Relaxed structures: amorphous SiO2/HfO2 with an oxide layer of 75% Mg and 25% Cs

Each slab has the added oxide between SiO2 below and HfO2 above. Learned potentials melted, quenched and relaxed it. DFT then relaxed only its middle, for up to 12 steps.

A slab (Cs2Hf24Mg6O103Si24), relaxed in r2SCAN:
159
Lattice="10.5 0 0 0 10.5 0 0 0 29" pbc="T T F"
O 0.8 4.905 5.472
O 2.121 7.28 5.456
O 0.813 2.128 5.817
O 10.127 7.461 5.827
O 3.674 9.359 5.761
O 4.831 1.484 5.865
O 3.021 3.514 5.933
Si 0.868 6.426 6.04
O 6.137 9.443 6.096
Si 1.425 3.586 6.22
O 0.05 10.174 6.23
Si 4.831 10.38 6.34
Si 3.241 7.932 6.428
Si 4.372 2.923 6.621
O 5.405 4.219 6.606
O 4.287 6.705 6.612
O 6.742 6.724 6.849
Si 9.913 8.779 6.78
Si 0.687 0.964 6.967
O 8.355 8.876 7.01
Si 6.857 8.357 7.092
Si 5.452 5.758 7.219
O 2.126 0.716 7.71
O 1.055 6.288 7.658
O 1.073 3.748 7.796
O 2.691 8.242 7.945
O 4.603 10.493 7.932
O 10.264 1.556 8.191
O 4.023 2.496 8.164
O 0.096 8.623 8.243
Cs 7.369 1.493 8.383
Si 1.317 7.613 8.548
Si 3.498 0.993 8.562
O 6.269 8.581 8.578
O 5.309 5.519 8.826
Si 0.381 2.865 8.95
O 9.559 3.263 9.846
O 1.563 2.655 10.023
O 3.349 0.605 10.071
O 1.442 7.266 10.105
Si 6.722 8.658 10.148
O 8.286 9.081 10.244
Si 5.657 5.747 10.386
O 6.718 4.557 10.672
O 6.37 7.179 10.711
O 5.954 1.992 10.886
O 5.933 9.859 10.863
O 9.282 0.927 11.084
O 4.337 5.497 11.252
O 0.165 9.111 11.311
Si 9.386 2.543 11.351
Si 9.232 9.79 11.412
Si 2.966 0.083 11.58
Si 1.377 8.022 11.603
O 2.685 9.023 11.595
Si 1.658 2.609 11.676
Si 6.536 3.306 11.695
Si 5.713 0.645 11.842
O 1.777 1.048 12.077
O 8.085 3.069 12.124
O 0.175 3.023 12.195
O 2.853 3.527 12.179
O 4.244 0.489 12.448
Si 4.043 4.583 12.601
O 5.462 3.726 12.816
O 8.577 9.512 12.836
O 1.268 7.117 12.88
O 6.668 0.927 13.051
Cs 8.785 6.832 13.839
O 3.742 5.436 13.865
Hf 7.959 0.21 14.367
Mg 2.135 6.21 14.811
O 9.768 0.46 15.13
O 5.775 7.843 15.083
O 7.83 2.072 15.333
O 10.357 3.005 15.53
Mg 5.345 6.076 15.596
O 0.616 5.447 15.804
O 4.328 10.048 15.761
Si 9.371 1.842 15.921
Mg 9.286 4.66 15.927
O 7.119 4.933 15.899
O 7.065 9.922 15.868
O 3.779 2.551 16.001
Si 5.594 9.103 16.015
Mg 6.01 2.942 16.145
Mg 1.756 3.396 16.165
O 3.469 5.987 16.303
Hf 3.636 0.926 17.093
O 1.653 1.686 17.404
O 5.763 1.331 17.52
O 9.187 1.402 17.5
O 9.002 6.538 17.639
O 5.781 9.068 17.668
O 5.57 3.942 17.832
O 9.028 4.019 17.752
O 5.657 6.467 17.783
O 2.097 9.641 17.785
O 2.074 4.289 17.918
O 9.152 9.42 17.919
Mg 0.351 5.431 17.971
Hf 7.348 0.015 18.113
Hf 3.915 5.276 18.066
Hf 7.375 5.381 18.099
Hf 0.375 0.133 18.174
O 3.731 1.632 19.058
O 0.63 7.021 19.055
Hf 9.227 7.843 19.214
Hf 5.556 2.593 19.327
Hf 2.001 2.829 19.323
Hf 9.118 2.815 19.34
O 3.644 6.855 19.251
Hf 5.569 7.912 19.347
O 7.418 1.55 19.434
Hf 2.211 8.309 19.355
O 0.309 1.558 19.573
O 7.401 6.856 19.573
O 3.869 4.025 19.82
O 0.286 4.098 19.787
O 7.356 4.083 19.767
O 0.397 9.407 19.817
O 7.211 9.381 19.751
O 3.977 9.279 19.853
O 2.108 2.921 21.436
O 5.606 2.923 21.438
O 9.107 2.917 21.441
O 2.108 8.169 21.452
O 5.606 8.171 21.453
O 9.107 8.167 21.451
O 2.108 0.195 21.64
O 5.611 0.196 21.642
O 9.108 0.19 21.645
O 2.107 5.447 21.637
O 5.613 5.447 21.642
O 9.11 5.445 21.638
Hf 0.358 4.333 21.922
Hf 3.859 4.335 21.922
Hf 7.36 4.333 21.926
Hf 0.359 9.581 21.936
Hf 3.858 9.582 21.936
Hf 7.357 9.581 21.938
Hf 2.109 1.672 23.022
Hf 5.609 1.671 23.023
Hf 9.109 1.667 23.024
Hf 2.109 6.914 23.032
Hf 5.61 6.916 23.033
Hf 9.11 6.913 23.032
O 0.361 2.962 23.393
O 3.855 2.963 23.393
O 7.354 2.96 23.395
O 0.359 8.209 23.408
O 3.857 8.209 23.408
O 7.354 8.207 23.409
O 0.359 0.523 23.454
O 3.859 0.524 23.453
O 7.359 0.522 23.458
O 0.358 5.767 23.453
O 3.858 5.768 23.452
O 7.364 5.767 23.456

A slab (Cs2Hf24Mg6O103Si24), relaxed in r2SCAN:
159
Lattice="10.5 0 0 0 10.5 0 0 0 29" pbc="T T F"
O 8.537 1.519 5.496
O 7.627 9.33 5.532
O 7.318 6.586 5.598
O 9.685 7.836 5.728
O 0.241 3.421 5.839
O 8.149 4.062 5.771
O 1.026 5.926 6.002
O 5.529 4.662 6.143
Si 7.677 0.293 6.227
Si 9.214 2.897 6.155
Si 8.112 7.9 6.162
Si 7.079 5.138 6.333
O 2.837 4.144 6.39
Si 1.261 4.443 6.64
Si 0.442 7.311 6.581
O 6.146 0.677 6.66
O 1.574 8.473 6.847
Si 4.309 4.074 7.069
O 4.557 2.524 7.381
O 8.451 0.153 7.645
O 9.367 2.627 7.753
O 7.882 7.853 7.783
O 7.405 5.312 7.924
Si 5.653 1.527 7.98
O 10.353 6.924 8.032
O 3.285 7.091 8.145
Si 2.449 8.462 8.23
O 0.984 4.418 8.26
Si 8.473 1.536 8.513
O 4.376 4.827 8.503
O 7.002 2.208 8.583
O 3.362 9.729 8.578
Si 7.291 6.694 8.773
O 5.745 7.101 8.921
Si 4.351 6.326 9.079
O 5.287 0.673 9.26
O 1.391 8.514 9.438
Si 0.335 7.318 9.593
Si 3.892 0.113 9.752
O 2.835 1.292 9.925
Si 0.964 4.478 9.881
O 8.953 1.3 10.037
O 1.132 6.047 10.156
O 7.754 6.349 10.271
O 2.268 3.766 10.498
O 3.883 6.392 10.601
O 10.22 3.935 10.794
O 9.899 7.801 10.823
Si 2.756 2.376 11.122
O 4.354 9.822 11.076
Si 8.733 1.063 11.641
Si 7.419 6.078 11.835
O 4.155 2.537 11.876
O 10.013 0.111 12.064
O 7.293 0.552 12.069
O 1.616 1.736 12.095
O 1.985 9.572 12.077
Si 4.256 6.398 12.156
Si 9.626 4.099 12.339
O 8.072 4.675 12.294
O 5.859 6.038 12.27
Mg 5.48 1.101 12.41
Si 9.826 7.358 12.41
Si 3.55 9.36 12.426
Si 1.024 0.294 12.577
O 9.063 2.41 12.578
O 10.427 5.84 12.585
O 8.182 7.242 12.679
O 4 7.864 12.779
O 3.39 5.365 12.994
O 10.426 8.33 13.521
O 4.135 10.365 13.508
Mg 4.285 3.758 13.627
Mg 1.531 5.05 13.704
O 10.365 3.859 13.826
O 5.235 2.074 14.111
O 1.276 0.392 14.201
O 2.48 3.23 14.332
Mg 3.144 1.286 14.373
Cs 6.749 9.129 14.73
Hf 9.465 2.229 14.848
O 9.32 0.342 15.091
Hf 0.197 9.316 15.29
O 7.726 2.701 15.527
O 4.981 4.321 15.639
Cs 8.241 5.593 15.574
O 1.784 5.44 15.736
O 1.863 8.108 15.7
Hf 5.824 2.365 15.909
O 9.273 8.172 16.105
Hf 2.06 3.44 16.226
O 3.502 1.879 16.252
O 0.089 3.009 16.532
Si 1.94 6.824 16.637
O 5.617 0.65 17.172
O 6.026 6.674 17.339
O 0.436 9.857 17.373
Hf 4.746 5.168 17.473
O 3.196 6.559 17.676
O 5.562 3.211 17.806
O 0.755 6.867 17.782
O 3.072 3.957 17.938
Hf 9.594 8.04 18.03
Hf 3.755 1.848 18.228
O 1.706 1.92 18.308
O 8.564 3.61 18.527
Hf 10.452 3.151 18.722
O 8.546 6.524 18.672
O 7.773 9.081 18.676
O 3.305 10.45 18.751
Hf 6.056 10.315 18.935
Hf 1.348 10.479 19.005
O 7.565 1.197 19.187
Hf 6.722 6.999 19.15
Hf 6.886 3.064 19.294
Mg 1.752 6.173 19.346
O 5.702 5.124 19.514
O 10.303 1.343 19.721
O 5.187 1.593 19.745
O 0.415 4.795 19.654
O 5.423 8.523 19.7
O 10.476 8.921 19.713
Mg 8.898 10.424 19.655
O 6.684 3.269 21.339
O 6.682 6.774 21.341
O 6.682 10.28 21.337
O 1.437 3.265 21.36
O 1.435 6.769 21.362
O 1.436 10.271 21.361
O 4.155 3.272 21.543
O 9.409 3.266 21.547
O 4.153 6.773 21.539
O 9.41 6.77 21.55
O 4.153 10.273 21.541
O 9.409 10.269 21.545
Hf 0.027 1.518 21.842
Hf 5.272 1.523 21.822
Hf 0.024 5.018 21.844
Hf 5.271 5.023 21.823
Hf 0.025 8.521 21.844
Hf 5.27 8.524 21.82
Hf 2.691 3.269 22.942
Hf 7.932 3.268 22.928
Hf 2.691 6.77 22.942
Hf 7.932 6.771 22.929
Hf 2.691 10.271 22.942
Hf 7.932 10.271 22.926
O 1.396 1.522 23.319
O 6.64 1.527 23.298
O 1.394 5.02 23.319
O 6.639 5.025 23.296
O 1.395 8.522 23.319
O 6.64 8.53 23.291
O 3.84 1.519 23.359
O 9.082 1.517 23.361
O 3.838 5.022 23.357
O 9.078 5.017 23.36
O 3.84 8.52 23.358
O 9.08 8.521 23.362

A slab (Cs2Hf24Mg6O103Si24), relaxed in r2SCAN:
159
Lattice="10.5 0 0 0 10.5 0 0 0 29" pbc="T T F"
O 0.289 7.352 5.418
O 8.168 8.371 5.417
O 5.524 9.154 5.548
O 7.539 0.433 5.577
O 8.546 5.795 5.626
O 2.95 8.216 5.623
O 7.878 3.098 5.952
Si 9.219 7.242 5.951
Si 7.068 9.426 6.018
O 3.415 0.221 6.279
O 9.895 1.526 6.345
O 10.325 4.081 6.323
Si 1.636 7.568 6.345
Si 4.06 9.236 6.278
Si 8.732 4.411 6.445
Si 8.265 1.59 6.454
O 1.94 2.366 6.472
Si 0.412 2.685 6.888
O 2.099 6.208 7.117
Si 2.875 1.327 7.322
O 1.203 8.597 7.534
O 9.375 7.399 7.569
O 7.112 9.356 7.65
O 4.313 8.902 7.829
O 7.849 1.303 8.032
O 4.19 2.051 7.968
O 8.316 4.594 7.989
Si 10.303 8.498 8.332
O 9.588 9.929 8.282
O 1.874 0.763 8.512
O 0.317 2.795 8.517
O 5.764 4.244 8.518
O 3.12 4.274 8.543
Si 2.657 5.803 8.592
Si 8.041 10.284 8.618
Si 4.426 3.384 8.871
O 3.954 6.67 9.048
Si 7.217 4.649 9.187
Si 4.169 8.259 9.272
Si 0.895 1.637 9.541
O 1.538 6.016 9.734
O 10.346 8 9.876
O 7.215 6.014 9.997
O 2.906 8.962 10.037
O 7.561 3.362 10.155
O 7.883 10.097 10.199
O 10.272 0.746 10.286
O 5.455 8.491 10.254
O 4.53 2.903 10.4
Si 0.67 6.913 10.732
O 1.72 2.253 10.82
Mg 7.439 7.592 11.072
O 5.297 0.437 11.226
Si 9.067 0.212 11.264
Si 4.931 1.957 11.637
Si 2.556 9.091 11.628
Si 7.679 2.942 11.691
O 10.303 5.931 11.652
Si 5.386 9.38 11.684
O 1.578 7.766 11.839
O 8.471 1.574 11.913
O 1.899 10.474 12.088
Si 2.078 1.611 12.295
O 9.338 9.579 12.297
O 6.191 2.69 12.352
O 3.977 8.911 12.388
O 8.358 4.138 12.511
O 6.635 8.862 12.474
O 3.661 1.906 12.611
Cs 5.107 5.57 12.711
Si 9.119 5.541 12.774
O 8.089 6.756 12.77
O 1.333 2.186 13.582
Mg 1.108 6.781 13.585
Mg 8.312 8.633 13.727
O 2.549 5.507 13.854
O 9.994 5.288 14.099
O 10.103 7.92 14.349
Mg 1.197 4.128 14.517
O 2.026 8.01 14.886
Si 0.628 8.672 15.36
Mg 1.47 1.414 15.476
Hf 3.051 6.259 15.737
O 7.873 8.915 15.652
O 0.786 10.21 15.73
Mg 9.892 6.43 15.912
O 1.15 5.61 15.992
O 0.913 3.054 16.138
O 4.067 4.529 16.062
O 4.358 7.824 16.214
Cs 7.761 3.416 16.276
O 0.058 8.128 16.821
O 2.616 0.418 17.548
Hf 7.905 9.36 17.474
O 9.64 5.484 17.613
Hf 4.357 9.168 17.585
O 6.13 10.373 17.622
Hf 0.898 4.283 17.692
O 9.512 0.048 17.847
O 2.717 5.8 17.833
O 6.035 5.209 17.865
Hf 4.267 4.308 18.032
Hf 0.915 9.612 18.048
O 2.613 8.5 18.314
O 4.744 2.404 18.63
O 10.302 2.923 18.648
O 7.939 7.674 18.556
O 2.456 3.325 18.663
O 7.634 2.326 18.899
O 5.153 8.072 18.943
Hf 6.158 1.103 19.333
Hf 2.819 1.467 19.263
Hf 6.23 6.465 19.321
Hf 9.517 6.539 19.296
Hf 9.358 1.444 19.366
O 0.5 8.018 19.401
Hf 2.347 6.871 19.455
O 0.95 0.378 19.712
O 4.299 0.143 19.828
O 0.853 5.467 19.759
O 4.305 5.515 19.839
O 7.923 5.461 19.938
O 7.801 10.446 19.875
O 2.598 1.334 21.486
O 6.095 1.331 21.485
O 9.598 1.329 21.485
O 2.59 6.582 21.481
O 6.097 6.58 21.483
O 9.6 6.58 21.483
O 2.596 4.056 21.676
O 6.098 4.054 21.676
O 9.597 4.051 21.672
O 2.597 9.308 21.677
O 6.097 9.304 21.675
O 9.597 9.304 21.674
Hf 0.846 5.174 21.965
Hf 4.347 5.172 21.964
Hf 7.849 5.171 21.965
Hf 0.848 10.424 21.968
Hf 4.348 10.425 21.969
Hf 7.848 10.422 21.967
Hf 2.596 2.589 23.069
Hf 6.097 2.587 23.068
Hf 9.597 2.587 23.067
Hf 2.595 7.836 23.065
Hf 6.096 7.837 23.064
Hf 9.597 7.836 23.066
O 0.847 1.296 23.44
O 4.348 1.297 23.441
O 7.846 1.295 23.437
O 0.846 6.545 23.439
O 4.343 6.547 23.432
O 7.849 6.545 23.435
O 0.845 3.738 23.494
O 4.346 3.739 23.494
O 7.848 3.737 23.495
O 0.846 8.987 23.495
O 4.347 8.987 23.494
O 7.846 8.986 23.494

A slab (Cs2Hf24Mg6O103Si24), relaxed in r2SCAN:
159
Lattice="10.5 0 0 0 10.5 0 0 0 29" pbc="T T F"
O 8.62 4.161 5.475
O 0.747 5.16 5.633
O 5.714 4.137 5.668
O 2.702 7.331 5.761
O 5.277 7.773 5.947
O 3.892 2.138 6.095
Si 7.195 4.681 6.146
O 7.341 6.293 6.084
Si 10.064 4.243 6.295
O 3.81 9.864 6.272
O 3.202 4.806 6.384
Si 2.022 5.938 6.35
Si 4.367 3.67 6.518
Si 3.845 8.242 6.515
O 0.061 2.708 6.644
O 7.486 8.92 6.733
Si 6.628 7.547 6.801
O 9.301 0.423 6.914
Si 3.911 0.792 7.053
O 9.757 8.275 7.647
Si 8.727 9.537 7.565
O 7.202 4.192 7.684
O 9.688 4.899 7.746
O 1.394 6.51 7.733
Si 9.943 1.676 7.768
O 5.21 1.019 8.049
O 2.667 0.768 8.064
O 4.679 3.568 8.107
O 3.847 7.892 8.119
O 6.277 7.185 8.368
Si 0.535 7.675 8.453
Si 8.517 4.153 8.603
O 8.979 2.593 8.72
O 1.433 8.998 8.697
O 0.371 0.977 8.9
Si 5.148 2.332 9.036
O 8.257 10.079 9.015
Si 1.675 0.043 9.101
Si 4.896 7.31 9.226
O 6.547 2.465 9.774
O 0.132 7.101 9.925
O 3.869 2.385 10.118
O 4.417 6.023 10.111
O 8.346 4.226 10.232
O 5.09 8.457 10.333
O 2.339 0.228 10.552
Si 8.521 10.26 10.594
O 5.055 0.406 10.783
Si 7.812 2.683 10.755
Cs 1.743 4.629 10.843
O 8.73 1.331 10.888
O 9.819 9.369 10.918
Si 3.626 1.099 11.116
O 6.594 6.582 11.388
Si 10.209 7.852 11.355
Si 5.637 9.539 11.394
O 7.269 9.667 11.448
Si 5.148 5.875 11.609
O 5.414 4.308 11.928
O 9.023 6.954 11.97
O 7.417 2.809 12.299
O 0.923 7.825 12.391
O 3.402 1.266 12.681
Si 7.597 6.722 12.665
O 4.428 6.465 12.9
O 5.089 9.431 12.884
Si 6.529 3.898 13.077
O 7.503 5.229 13.385
O 7.043 7.761 13.756
O 9.61 9.164 13.767
Si 0.548 8.505 13.92
O 1.721 9.648 14.089
Hf 3.582 10.134 14.065
Mg 7.849 9.517 14.235
O 5.935 3.473 14.469
Cs 1.574 3.058 14.749
O 8.808 3.16 14.823
Hf 5.127 6.878 14.806
O 0.757 7.399 15.05
O 7.414 0.747 15.246
O 4.077 8.519 15.247
Mg 5.612 1.93 15.524
Mg 7.91 4.74 15.546
O 3.945 0.841 15.556
Si 8.693 1.796 15.614
O 3.609 5.937 15.672
O 10.108 1.014 15.761
O 6.551 6.14 15.945
Mg 2.376 7.691 16.015
O 8.237 2.121 17.178
O 1.841 9.486 17.334
O 1.948 1.525 17.436
O 8.806 4.789 17.434
O 5.427 1.623 17.454
O 1.771 4.239 17.468
O 5.252 4.196 17.468
O 5.491 9.656 17.549
Hf 0.241 0.392 17.557
Hf 3.558 5.319 17.603
O 8.833 9.847 17.577
Hf 3.673 0.417 17.69
O 2.157 6.845 17.835
Hf 7.102 0.495 17.935
Mg 0.217 5.553 17.93
Mg 6.691 5.683 17.902
O 4.78 6.715 18.385
O 7.289 7.346 18.723
O 10.384 1.928 18.819
O 10.387 7.259 18.838
Hf 8.753 3.343 18.907
Hf 1.762 2.953 18.995
Hf 1.684 8.346 19.033
Hf 5.348 3.006 19.066
Hf 5.499 8.36 19.058
Hf 8.854 8.455 19.073
O 3.628 1.768 19.216
O 7.126 1.9 19.358
O 3.561 9.424 19.375
O 3.516 4.332 19.498
O 0.072 4.35 19.526
O 7.018 4.441 19.503
O 0.179 9.742 19.465
O 7.115 9.737 19.579
O 1.824 3.24 21.156
O 5.322 3.245 21.154
O 8.831 3.239 21.156
O 1.827 8.489 21.164
O 5.326 8.493 21.162
O 8.835 8.488 21.165
O 5.327 5.771 21.349
O 1.823 0.517 21.359
O 5.324 0.519 21.354
O 8.827 0.515 21.358
O 1.825 5.767 21.357
O 8.828 5.768 21.354
Hf 0.076 4.654 21.642
Hf 3.576 4.657 21.638
Hf 7.076 4.658 21.637
Hf 3.573 9.905 21.646
Hf 7.074 9.906 21.646
Hf 0.076 9.903 21.65
Hf 1.824 1.994 22.744
Hf 5.323 1.994 22.738
Hf 8.825 1.992 22.742
Hf 1.827 7.24 22.748
Hf 5.328 7.241 22.744
Hf 8.829 7.239 22.747
O 0.074 3.288 23.118
O 3.573 3.289 23.113
O 7.073 3.288 23.108
O 0.079 8.535 23.127
O 3.575 8.537 23.12
O 7.078 8.537 23.118
O 0.073 0.846 23.172
O 3.575 0.849 23.169
O 7.072 0.848 23.166
O 0.076 6.093 23.17
O 3.58 6.094 23.166
O 7.077 6.095 23.165

A slab (Cs2Hf24Mg6O103Si24), relaxed in r2SCAN:
159
Lattice="10.5 0 0 0 10.5 0 0 0 29" pbc="T T F"
O 6.755 5.609 5.428
O 3.919 6.022 5.418
O 9.316 6.219 5.436
O 10.026 8.776 5.435
O 8.464 3.611 5.603
O 1.366 6.71 5.601
O 8.96 0.891 5.817
Si 8.218 5.173 6.002
Si 10.4 7.28 6.002
O 2.693 2.35 6.115
Si 5.292 5.45 6.102
O 5.055 3.831 6.169
O 0.951 0.298 6.282
Si 9.948 10.167 6.285
Si 8.991 2.382 6.521
Si 2.692 6.386 6.453
O 4.995 1.237 6.81
Si 4.161 2.634 6.787
O 0.071 2.704 6.794
Si 1.38 1.749 6.881
O 3.12 7.67 7.347
O 5.299 9.043 7.421
O 2.547 5.173 7.546
O 5.401 6.365 7.469
O 8.339 5.241 7.621
O 10.437 7.407 7.633
O 9.418 9.768 7.783
Si 5.199 0.071 7.936
O 8.08 2.36 7.875
Si 4.609 7.704 8.004
O 3.86 3.095 8.309
O 1.715 1.569 8.444
O 6.625 0.3 8.643
Si 9.597 8.398 8.633
O 3.906 0.121 8.914
Si 3.162 4.442 8.873
O 8.208 7.57 8.902
Si 8.342 5.941 9.061
Si 7.577 1.546 9.186
Si 2.983 1.396 9.383
O 4.982 7.804 9.585
O 4.103 5.449 9.719
O 9.753 5.671 9.66
O 1.983 3.955 9.771
Mg 6.772 8.592 9.944
O 7.098 5.542 10.015
O 10.254 8.728 10.043
O 8.742 0.897 10.075
O 6.598 2.428 10.115
Mg 0.467 4.658 10.66
Si 4.35 6.693 10.738
O 2.972 1.667 10.886
O 3.147 7.512 11.328
O 7.145 9.693 11.334
Si 8.303 0.248 11.57
Si 6.888 5.491 11.661
Si 0.002 8.791 11.706
Si 6.498 2.444 11.78
O 5.519 6.393 11.777
O 1.491 9.289 11.972
O 3.893 10.068 12.107
O 6.629 3.995 12.177
O 9.578 10.037 12.228
O 5.118 1.855 12.273
O 10.183 4.67 12.316
O 10.234 7.369 12.345
Si 3.642 1.162 12.385
O 7.744 1.568 12.366
O 7.996 6.23 12.495
Si 2.949 8.764 12.476
Si 9.591 5.971 13.026
O 2.707 1.699 13.494
O 3.262 8.226 13.887
O 9.671 5.884 14.582
Cs 6.454 8.572 14.713
Mg 2.436 3.134 14.828
O 2.766 5.094 14.858
Cs 8.551 3.073 15.419
Mg 3.128 7.04 15.387
Mg 0.844 5.361 15.505
O 4.029 2.766 15.937
O 0.886 3.412 16.054
O 1.365 7.048 16.248
O 5.181 0.235 16.342
O 4.929 6.621 16.331
Mg 3.952 4.796 16.443
Si 4.148 1.397 16.778
O 2.71 1.015 17.521
O 7.357 8.615 17.764
O 7.419 4.967 17.94
O 2.318 5.077 17.861
O 7.477 1.725 17.994
O 10.215 5.193 17.952
O 10.428 1.572 18.064
Hf 0.891 3.513 18.073
Hf 6.013 6.821 18.124
O 2.23 8.715 18.08
O 10.211 8.709 18.069
O 4.946 1.827 18.178
O 4.925 4.843 18.16
Hf 1.034 6.98 18.166
O 4.946 8.622 18.203
Hf 6.222 10.26 18.265
Hf 1.007 10.309 18.438
Hf 6.359 3.371 18.637
Hf 8.915 1.61 19.533
O 2.397 3.182 19.494
Hf 8.846 5.185 19.516
Hf 8.763 8.56 19.478
Hf 3.506 5.049 19.584
O 7.624 6.865 19.601
Hf 3.541 8.579 19.6
Hf 3.555 1.558 19.678
O 2.418 6.815 19.73
O 7.716 10.341 19.674
O 10.204 3.408 19.901
O 4.918 6.758 19.929
O 2.369 10.423 19.933
O 7.733 3.375 20.011
O 10.15 6.87 19.976
O 4.974 10.411 19.976
O 10.206 10.389 20.035
O 4.915 3.323 20.14
O 3.789 1.605 21.689
O 9.039 1.61 21.687
O 3.793 5.106 21.689
O 9.042 5.111 21.688
O 3.795 8.611 21.692
O 9.046 8.603 21.69
O 1.064 1.605 21.883
O 6.314 1.606 21.886
O 1.068 5.106 21.885
O 6.318 5.107 21.884
O 1.073 8.605 21.883
O 6.32 8.604 21.885
Hf 5.199 3.356 22.173
Hf 10.45 3.356 22.17
Hf 5.204 6.855 22.174
Hf 10.452 6.856 22.174
Hf 5.201 10.354 22.174
Hf 10.453 10.353 22.17
Hf 2.535 1.604 23.272
Hf 7.784 1.606 23.271
Hf 2.535 5.103 23.273
Hf 7.787 5.106 23.273
Hf 2.539 8.604 23.275
Hf 7.789 8.604 23.273
O 3.827 3.355 23.642
O 9.077 3.358 23.639
O 3.83 6.853 23.643
O 9.081 6.855 23.645
O 3.83 10.356 23.647
O 9.079 10.357 23.638
O 1.386 3.353 23.699
O 6.637 3.357 23.7
O 1.389 6.855 23.703
O 6.64 6.855 23.702
O 1.388 10.353 23.699
O 6.639 10.354 23.7

A slab (Cs2Hf24Mg6O103Si24), relaxed in r2SCAN:
159
Lattice="10.5 0 0 0 10.5 0 0 0 29" pbc="T T F"
O 10.09 9.16 5.332
O 9.346 1.275 5.417
O 10.116 6.56 5.402
O 9.196 4.045 5.548
O 2.081 8.043 5.642
Si 0.441 7.893 5.914
O 7.469 5.895 6.082
Si 9.2 10.285 6.108
Si 9.087 5.543 6.193
O 4.703 9.292 6.232
O 7.614 9.796 6.205
Si 9.341 2.633 6.337
O 5.853 1.203 6.399
O 4.55 5.86 6.389
Si 3.198 8.731 6.714
Si 6.062 10.117 6.744
O 5.995 3.833 6.86
Si 6.083 5.442 6.856
O 0.166 2.857 7.239
Si 6.465 2.39 7.342
O 8.076 2.392 7.317
O 2.293 9.936 7.308
O 10.027 10.475 7.513
Si 3.392 6.002 7.59
O 0.282 7.858 7.555
O 1.754 5.787 7.657
O 9.614 5.577 7.77
O 3.493 7.612 7.867
Si 1.002 10.329 8.208
O 6.267 6.156 8.299
Si 0.398 6.431 8.366
O 6.15 9.936 8.36
O 3.85 4.76 8.56
O 1.461 1.271 8.789
Si 0.568 2.601 8.781
O 6.029 2.026 8.859
O 1.582 3.753 9.348
Si 6.152 0.577 9.541
O 9.732 2.837 9.608
O 1.004 9.535 9.652
Si 3.069 4.055 9.821
Mg 4.484 8.586 9.756
Si 6.585 5.79 9.912
O 0.275 6.559 9.934
O 8.145 6.233 10.088
O 4.689 0.143 10.193
O 3.729 2.652 10.269
O 7.474 0.349 10.385
O 6.597 4.326 10.576
O 5.426 6.78 10.586
Mg 8.699 3.815 10.869
O 3.19 5.193 10.942
O 10.129 0.801 11.027
Si 9.505 6.455 10.986
O 3.239 7.917 10.975
Si 0.966 10.358 11.077
Si 3.839 1.297 11.165
O 2.37 0.634 11.419
Si 8.563 0.909 11.505
Si 3.916 6.567 11.451
O 9.221 7.93 11.555
O 8.01 2.328 11.992
O 9.744 5.201 11.96
Mg 6.091 3.142 12.235
O 4.862 1.56 12.335
O 0.635 9.452 12.394
Si 9.582 9.002 12.69
O 8.528 10.249 12.659
O 4.154 6.357 13.014
O 2.666 4.174 13.655
O 5.457 4.16 13.714
Mg 0.845 4.758 13.81
Si 4.056 4.925 13.943
O 9.411 8.345 14.112
O 1.137 6.621 14.379
Cs 5.963 10.489 14.83
Cs 1.878 0.488 15.003
Si 10.376 7.406 15.029
O 4.127 5.586 15.449
O 9.258 6.273 15.42
O 10.465 3.892 15.453
Mg 2.768 7.056 15.58
O 3.925 8.622 15.878
Si 9.245 4.777 16.035
O 0.518 8.464 16.036
O 7.694 4.275 16.08
Mg 5.997 5.524 16.076
O 6.256 7.074 17.433
O 5.704 2.047 17.619
O 2.318 2.092 17.61
O 9.608 4.841 17.646
O 2.259 7.279 17.61
O 9.242 2.292 17.726
O 5.643 4.539 17.761
O 2.315 4.568 17.8
Hf 3.965 8.644 17.808
O 5.838 9.713 17.794
O 2.253 9.85 17.802
O 9.198 9.906 17.795
O 9.264 7.426 17.87
Hf 7.392 3.221 17.999
Hf 0.604 3.311 18.015
Hf 0.524 8.564 18.068
Hf 3.98 3.288 18.152
Hf 7.581 8.522 18.211
Hf 9.268 0.781 19.239
Hf 2.345 5.988 19.225
Hf 5.84 5.985 19.23
O 4.159 7.101 19.238
Hf 5.745 0.649 19.254
Hf 2.282 0.713 19.272
Hf 9.347 6.025 19.324
O 0.556 1.879 19.436
O 7.462 1.821 19.471
O 0.609 7.103 19.537
O 4.021 1.885 19.555
O 7.597 4.561 19.559
O 0.514 4.547 19.696
O 4.041 4.592 19.738
O 7.522 7.131 19.686
O 0.514 9.879 19.715
O 4.029 9.874 19.684
O 7.513 9.844 19.767
O 2.284 0.494 21.384
O 5.796 0.489 21.389
O 9.296 0.493 21.386
O 2.279 5.742 21.382
O 5.795 5.738 21.384
O 9.283 5.744 21.385
O 2.284 3.218 21.575
O 5.787 3.212 21.573
O 9.285 3.217 21.577
O 2.29 8.468 21.571
O 5.792 8.465 21.576
O 9.291 8.466 21.582
Hf 0.534 4.336 21.866
Hf 4.036 4.331 21.863
Hf 7.536 4.335 21.867
Hf 0.54 9.588 21.869
Hf 4.041 9.584 21.868
Hf 7.543 9.584 21.871
Hf 2.285 1.751 22.967
Hf 5.788 1.75 22.968
Hf 9.288 1.75 22.968
Hf 2.287 7.001 22.962
Hf 5.79 6.998 22.965
Hf 9.289 6.998 22.969
O 0.541 0.46 23.342
O 4.038 0.459 23.335
O 7.544 0.46 23.34
O 0.534 5.71 23.337
O 4.037 5.709 23.327
O 7.538 5.709 23.341
O 0.535 2.902 23.395
O 4.037 2.9 23.393
O 7.534 2.901 23.397
O 4.038 8.148 23.393
O 0.543 8.151 23.395
O 7.538 8.15 23.398
